Relaxed surfaces of WCrF6 (P21/m)

Miller indices refer to the conventional cell with roughly a = 5.4 Å, b = 7.6 Å, c = 5.3 Å, beta = 90.3°. A slab's termination, or an adsorbate's site, needn't be the most stable one. Unless it was free, the lattice is the bulk crystal's, which may come from another functional.

A (101) slab (6 Cr, 36 F and 6 W atoms), relaxed in r2SCAN+U:
48
Lattice="7.4393 0 0 0 7.5442 0 0 0 26.3077" pbc="T T F"
F 0.449 1.043 7.326
F 3.279 1.05 7.322
F 5.582 0.748 8.606
F 1.863 4.917 8.64
F 4.161 3.303 8.701
F 7.007 3.302 8.698
W 0.008 1.427 9.111
W 3.717 1.428 9.109
Cr 0.018 5.199 9.17
Cr 3.707 5.199 9.169
F 1.863 2.116 9.632
F 5.582 5.516 9.577
F 0.431 7.105 9.61
F 3.292 7.105 9.602
F 4.173 1.723 10.984
F 6.989 1.727 10.984
F 0.481 4.584 11.314
F 3.241 4.583 11.313
F 5.579 4.256 12.635
F 1.86 0.844 12.652
F 4.197 6.754 12.656
F 6.961 6.754 12.656
Cr 0 1.161 13.154
Cr 3.72 1.161 13.154
W 0 4.934 13.154
W 3.72 4.934 13.154
F 5.579 1.479 13.656
F 0.478 3.113 13.652
F 3.242 3.113 13.652
F 1.86 5.612 13.673
F 4.198 5.284 14.994
F 6.958 5.283 14.994
F 0.451 0.596 15.323
F 3.266 0.6 15.324
F 5.576 0.207 16.675
F 4.148 2.762 16.705
F 7.008 2.762 16.698
F 1.857 4.351 16.731
Cr 3.732 4.668 17.138
Cr 7.421 4.668 17.138
W 3.722 0.895 17.199
W 7.431 0.896 17.197
F 0.433 6.565 17.61
F 3.279 6.564 17.607
F 1.857 1.575 17.702
F 5.577 4.95 17.668
F 4.161 1.273 18.985
F 6.99 1.28 18.982

A (10-1) slab (6 Cr, 36 F and 6 W atoms), relaxed in r2SCAN+U:
48
Lattice="7.4393 0 0 0 7.5761 0 0 0 26.1193" pbc="T T F"
F 0.412 1.532 7.271
F 3.292 1.532 7.273
F 5.575 2.474 8.275
F 0.443 3.97 8.642
F 3.266 3.97 8.645
F 1.855 6.396 8.786
W 0.002 2.085 9.018
W 3.709 2.085 9.019
Cr 0.008 5.883 9.075
Cr 3.703 5.883 9.075
F 5.575 5.387 9.211
F 4.171 0.216 9.479
F 6.979 0.216 9.48
F 1.856 1.697 9.793
F 4.166 2.58 10.852
F 6.987 2.582 10.852
F 0.443 5.505 11.279
F 3.272 5.505 11.28
F 5.579 6.451 12.267
F 0.48 0.357 12.552
F 3.238 0.357 12.552
F 1.86 2.862 12.788
Cr 0 2.327 13.06
Cr 3.72 2.327 13.06
W 0 6.115 13.06
W 3.72 6.115 13.06
F 5.58 1.792 13.331
F 4.201 4.297 13.567
F 6.959 4.297 13.568
F 1.86 5.779 13.853
F 4.167 6.725 14.84
F 6.996 6.725 14.841
F 0.452 2.072 15.268
F 3.273 2.074 15.267
F 5.583 2.956 16.326
F 0.46 4.438 16.639
F 3.268 4.438 16.64
F 1.865 6.843 16.908
Cr 3.737 6.347 17.044
Cr 7.432 6.347 17.044
W 3.73 2.568 17.1
W 7.437 2.569 17.101
F 5.584 5.834 17.334
F 4.173 0.684 17.474
F 6.997 0.683 17.477
F 1.864 2.18 17.844
F 4.148 3.122 18.846
F 7.027 3.122 18.848
